Relaxed crystal structures

Fe4Pt (I4/mmm), relaxed in r2SCAN:
{"group": "I4/mmm", "cell": {"a": 2.898, "c": 15.095}, "sites": [["Pt", "2a", 0, 0, 0], ["Fe", "4e", 0, 0, 0.3902], ["Fe", "4e", 0, 0, 0.2026]]}
